Relaxed surfaces of Sr3Zr2O7 (I4/mmm)

Miller indices refer to the conventional cell with roughly a = 4.1 Å, c = 20.9 Å. A slab's termination, or an adsorbate's site, needn't be the most stable one. Unless it was free, the lattice is the bulk crystal's, which may come from another functional.

A (001) slab (7 O, 3 Sr and 2 Zr atoms), relaxed in r2SCAN:
12
Lattice="4.1382 0 0 0 4.1382 0 0 0 23.7551" pbc="T T F"
O 0.214 0.041 7.752
Sr 1.806 2.046 7.999
Zr 4.074 0.004 9.787
O 0.026 2.1 9.812
O 2.058 0.097 9.854
O 0.068 0.088 11.896
Sr 1.92 1.939 11.896
O 0.078 2.077 13.939
O 2.081 0.045 13.981
Zr 4.122 4.093 14.006
Sr 2.026 1.825 15.794
O 0.021 0.234 16.041

A (110) slab (28 O, 12 Sr and 8 Zr atoms), relaxed in r2SCAN with the first 20 atoms held:
48
Lattice="5.8524 0 0 -2.9262 10.48 0 0 0 27.1047" pbc="T T F"
O 0 0 12.089
Sr 2.926 0 12.089
Zr 0 2.098 12.089
Sr 2.926 3.905 12.089
O 0 4.178 12.089
O 2.926 6.302 12.089
Sr 0 6.575 12.089
Zr 2.926 8.382 12.089
O 1.463 2.059 13.552
O 4.389 2.059 13.552
O -1.463 8.421 13.552
O 1.463 8.421 13.552
Sr 0 0 15.015
O 2.926 0 15.015
Zr 2.926 2.098 15.015
Sr 0 3.905 15.015
O 2.926 4.178 15.015
O 0 6.302 15.015
Sr 2.926 6.575 15.015
Zr 0 8.382 15.015
O 4.885 2.084 8.245
O 1.959 8.396 8.245
O 2.644 0 8.894
Zr 3.176 2.045 9.149
Zr 0.25 8.435 9.149
O 2.722 4.053 9.222
O -0.204 6.427 9.222
Sr 0.149 0 9.258
Sr 0.201 3.977 9.252
Sr 3.127 6.503 9.252
O 1.263 2.02 10.454
O -1.663 8.46 10.454
O 4.088 1.947 10.892
O 1.162 8.533 10.892
O 1.162 1.947 16.213
O -1.764 8.533 16.213
O 4.189 2.02 16.651
O 1.263 8.46 16.651
Sr 3.075 0 17.846
Sr 3.127 3.977 17.853
O -0.204 4.053 17.883
O 2.722 6.427 17.883
Sr 0.201 6.503 17.853
Zr 0.25 2.045 17.956
Zr 3.176 8.435 17.956
O 5.571 0 18.21
O 1.959 2.084 18.86
O -0.967 8.396 18.86

A (101) slab (42 O, 18 Sr and 12 Zr atoms), relaxed in r2SCAN with the first 26 atoms held:
72
Lattice="8.2765 0 0 -2.0691 10.6823 0 0 0 27.5796" pbc="T T F"
Sr 2.069 9.881 11.76
Sr 6.207 9.881 11.76
O 2.069 1.218 12.159
O 6.207 1.218 12.159
Sr 0 3.03 12.516
Sr 4.138 3.03 12.516
O 0 5.381 12.981
O 4.138 5.381 12.981
Zr 0 7.422 13.383
Zr 4.138 7.422 13.383
O 2.069 7.46 13.391
O 6.207 7.46 13.391
O 0 9.48 13.79
O 4.138 9.48 13.79
O 0 0.818 14.189
O 4.138 0.818 14.189
Zr 2.069 0.856 14.196
Zr 6.207 0.856 14.196
O 2.069 2.896 14.599
O 6.207 2.896 14.599
Sr 2.069 5.248 15.063
Sr 6.207 5.248 15.063
O 0 7.059 15.421
O 4.138 7.059 15.421
Sr 2.069 9.079 15.82
Sr 6.207 9.079 15.82
Sr 0.018 0.2 8.093
O 1.762 2.173 8.156
O 6.452 2.244 8.182
O 6.22 8.292 8.718
Sr 4.194 3.739 8.782
Sr -0.004 3.769 8.774
O 4.179 6.09 9.329
O -0.019 6.105 9.426
Zr -0.025 8.118 9.393
Zr 4.181 8.11 9.371
O 2.079 8.23 9.407
O -0.243 10.218 9.641
O 4.397 10.212 9.633
Zr 2.102 1.592 10.056
Zr 6.184 1.579 10.069
O 4.141 1.507 10.21
O 0.001 1.67 10.309
O 6.067 3.638 10.627
O 2.22 3.655 10.565
Sr 2.102 5.97 10.986
Sr 6.198 5.943 11.098
O 4.336 7.987 11.33
O -0.191 8.034 11.351
O 2.26 0.244 16.228
O 6.01 0.291 16.249
Sr 4.148 2.335 16.482
Sr -0.033 2.307 16.593
O -0.151 4.623 17.014
O 4.279 4.64 16.953
O 2.069 6.608 17.271
O 6.204 6.77 17.37
Zr -0.033 6.686 17.523
Zr 4.161 6.698 17.511
O 0.243 8.742 17.939
O 3.879 8.748 17.946
O -0.01 0.048 18.173
Zr 2.094 0.16 18.187
Zr 6.165 0.167 18.209
O 2.088 2.173 18.153
O 6.167 2.187 18.251
Sr 2.073 4.508 18.805
Sr 6.152 4.538 18.798
O 2.057 10.668 18.862
O 3.894 6.033 19.398
O 0.308 6.104 19.424
Sr 2.051 8.077 19.487

A (100) slab (35 O, 15 Sr and 10 Zr atoms), relaxed in r2SCAN with the first 12 atoms held:
60
Lattice="4.1382 0 0 0 20.9599 0 0 0 23.6765" pbc="T T F"
Sr 0 0 11.838
O 2.069 2.059 11.838
Sr 0 3.905 11.838
O 0 6.302 11.838
Zr 0 8.382 11.838
O 2.069 8.421 11.838
O 0 10.48 11.838
O 2.069 12.539 11.838
Zr 0 12.578 11.838
O 0 14.658 11.838
Sr 0 17.055 11.838
O 2.069 18.901 11.838
O 2.069 2.222 7.675
O 2.069 8.365 7.679
O 2.069 12.595 7.679
O 2.069 18.737 7.675
Zr 0 8.383 7.796
O 0 10.48 7.813
Zr 0 12.577 7.796
Sr 0 3.956 7.948
Sr 0 17.004 7.948
Sr 0 0 8.052
O 0 6.312 8.101
O 0 14.648 8.101
O 2.069 0 9.627
Zr 2.069 2.116 9.722
Sr 2.069 6.586 9.736
Sr 2.069 10.48 9.68
Sr 2.069 14.374 9.736
Zr 2.069 18.844 9.722
O 0 1.975 9.787
O 2.069 4.167 9.809
O 0 8.51 9.763
O 0 12.45 9.763
O 2.069 16.793 9.809
O 0 18.985 9.787
O 0 1.975 13.889
O 2.069 4.167 13.867
Sr 2.069 6.586 13.941
O 0 8.51 13.913
O 0 12.45 13.913
Sr 2.069 14.374 13.941
O 2.069 16.793 13.867
O 0 18.985 13.889
O 2.069 0 14.05
Zr 2.069 2.116 13.955
Sr 2.069 10.48 13.997
Zr 2.069 18.844 13.955
Sr 0 0 15.625
O 0 6.312 15.575
O 0 14.648 15.575
Sr 0 3.956 15.729
Sr 0 17.004 15.729
Zr 0 8.383 15.88
O 0 10.48 15.864
Zr 0 12.577 15.88
O 2.069 2.222 16.001
O 2.069 8.365 15.997
O 2.069 12.595 15.997
O 2.069 18.737 16.001

A (001) slab (14 O, 6 Sr and 4 Zr atoms), relaxed in r2SCAN with the first 14 atoms held:
24
Lattice="4.1382 0 0 0 4.1382 0 0 0 34.2351" pbc="T T F"
O 0 0 11.878
Sr 2.069 2.069 11.878
O 2.069 0 13.936
O 0 2.069 13.936
Zr 0 0 13.975
Sr 2.069 2.069 15.783
O 0 0 16.055
O 2.069 2.069 18.18
Sr 0 0 18.452
O 2.069 0 20.299
O 0 2.069 20.299
Zr 2.069 2.069 20.26
Sr 0 0 22.358
O 2.069 2.069 22.358
O 0.223 0 7.731
Sr 1.806 2.069 7.986
Zr 4.079 0 9.766
O 4.101 2.07 9.779
O 2.045 0.002 9.851
O 2.071 4.114 24.384
O 0.001 2.032 24.456
Zr 2.07 2.01 24.469
Sr 0 3.875 26.249
O 2.07 2.292 26.504
